Relaxed surfaces of Cr7Se12 (C2/m)

Miller indices refer to the conventional cell with roughly a = 15.4 Å, b = 3.6 Å, c = 15.1 Å, beta = 102.2°. A slab's termination, or an adsorbate's site, needn't be the most stable one. Unless it was free, the lattice is the bulk crystal's, which may come from another functional.

A (001) slab (7 Cr and 12 Se atoms, net moment 12.1 μB), relaxed in RPBE:
19
Lattice="3.6521 0 0 -1.826 7.9046 0 0 0 28.5761" pbc="T T F"
Se 0 2.728 7.366
Se 1.826 5.73 8.642
Cr 1.826 3.247 8.843
Se 1.826 0.787 9.981
Cr 0 6.103 10.35
Se 0 3.576 10.691
Cr 0 1.17 11.668
Se 1.826 6.602 12.078
Se 1.826 1.651 13.485
Cr 0 0 14.288
Se 0 6.254 15.091
Se 0 1.303 16.498
Cr 1.826 6.735 16.908
Se 1.826 4.328 17.885
Cr 1.826 1.802 18.226
Se 0 7.118 18.595
Cr 0 4.657 19.733
Se 0 2.175 19.934
Se 1.826 5.177 21.21

A (001) slab with H added as an adsorbate (14 Cr, 1 H and 24 Se atoms, net moment 25.1 μB), relaxed in RPBE with the first 20 atoms held:
39
Lattice="7.3041 0 0 -1.826 7.9046 0 0 0 28.5761" pbc="T T F"
Se 0 2.728 6.116
Se 3.652 2.728 6.116
Se 1.826 5.73 7.392
Se 5.478 5.73 7.392
Cr 1.826 3.247 7.593
Cr 5.478 3.247 7.593
Se 1.826 0.787 8.731
Se 5.478 0.787 8.731
Cr 0 6.103 9.1
Cr 3.652 6.103 9.1
Se 0 3.576 9.441
Se 3.652 3.576 9.441
Cr 0 1.17 10.418
Cr 3.652 1.17 10.418
Se 1.826 6.602 10.828
Se 5.478 6.602 10.828
Se 1.826 1.651 12.235
Se 5.478 1.651 12.235
Cr 0 0 13.038
Cr 3.652 0 13.038
Se -0.001 6.255 13.842
Se 3.654 6.255 13.841
Se 0.001 1.306 15.243
Se 3.652 1.3 15.243
Cr 1.824 6.734 15.653
Cr 5.48 6.749 15.658
Se 5.477 4.297 16.585
Se 1.826 4.335 16.656
Cr 1.826 1.8 16.971
Cr 5.48 1.76 16.984
Se 0.003 7.117 17.354
Se 3.649 7.11 17.355
Cr -0.082 4.666 18.407
Cr 3.733 4.659 18.409
Se -0.005 2.179 18.679
Se 3.658 2.176 18.683
Se 5.478 5.237 19.954
Se 1.825 4.924 20.158
H 1.824 6.408 20.239

A (001) slab with OH added as an adsorbate (14 Cr, 1 H, 1 O and 24 Se atoms, net moment 25.1 μB), relaxed in RPBE with the first 20 atoms held:
40
Lattice="7.3041 0 0 -1.826 7.9046 0 0 0 28.5761" pbc="T T F"
Se 0 2.728 6.116
Se 3.652 2.728 6.116
Se 1.826 5.73 7.392
Se 5.478 5.73 7.392
Cr 1.826 3.247 7.593
Cr 5.478 3.247 7.593
Se 1.826 0.787 8.731
Se 5.478 0.787 8.731
Cr 0 6.103 9.1
Cr 3.652 6.103 9.1
Se 0 3.576 9.441
Se 3.652 3.576 9.441
Cr 0 1.17 10.418
Cr 3.652 1.17 10.418
Se 1.826 6.602 10.828
Se 5.478 6.602 10.828
Se 1.826 1.651 12.235
Se 5.478 1.651 12.235
Cr 0 0 13.038
Cr 3.652 0 13.038
Se 0.003 6.256 13.849
Se 3.649 6.255 13.85
Se -0.002 1.3 15.246
Se 3.655 1.304 15.249
Cr 1.83 6.746 15.663
Cr 5.475 6.731 15.655
Se 1.824 4.292 16.561
Se 5.478 4.336 16.666
Cr 1.829 1.771 16.979
Cr 5.477 1.803 16.969
Se -0.008 7.113 17.362
Se 3.662 7.117 17.365
Cr 0.099 4.675 18.408
Cr 3.548 4.678 18.405
Se 0.003 2.186 18.686
Se 3.649 2.189 18.684
Se 1.825 5.238 19.974
Se 5.475 4.82 20.119
H 5.414 7.149 20.083
O 5.496 6.525 20.828

A (001) slab (14 Cr and 24 Se atoms, net moment 24.1 μB), relaxed in RPBE with the first 20 atoms held:
38
Lattice="7.3041 0 0 -1.826 7.9046 0 0 0 28.5761" pbc="T T F"
Se 0 2.728 6.116
Se 3.652 2.728 6.116
Se 1.826 5.73 7.392
Se 5.478 5.73 7.392
Cr 1.826 3.247 7.593
Cr 5.478 3.247 7.593
Se 1.826 0.787 8.731
Se 5.478 0.787 8.731
Cr 0 6.103 9.1
Cr 3.652 6.103 9.1
Se 0 3.576 9.441
Se 3.652 3.576 9.441
Cr 0 1.17 10.418
Cr 3.652 1.17 10.418
Se 1.826 6.602 10.828
Se 5.478 6.602 10.828
Se 1.826 1.651 12.235
Se 5.478 1.651 12.235
Cr 0 0 13.038
Cr 3.652 0 13.038
Se 0 6.254 13.843
Se 3.652 6.256 13.842
Se 0.001 1.304 15.25
Se 3.652 1.304 15.25
Cr 1.823 6.737 15.657
Cr 5.477 6.737 15.657
Se 1.828 4.33 16.642
Se 5.479 4.329 16.64
Cr 1.826 1.801 16.98
Cr 5.478 1.803 16.976
Se -0.001 7.119 17.345
Se 3.652 7.118 17.344
Cr 0.002 4.66 18.488
Cr 3.655 4.66 18.489
Se -0.001 2.177 18.686
Se 3.653 2.177 18.686
Se 1.828 5.183 19.963
Se 5.48 5.189 19.962
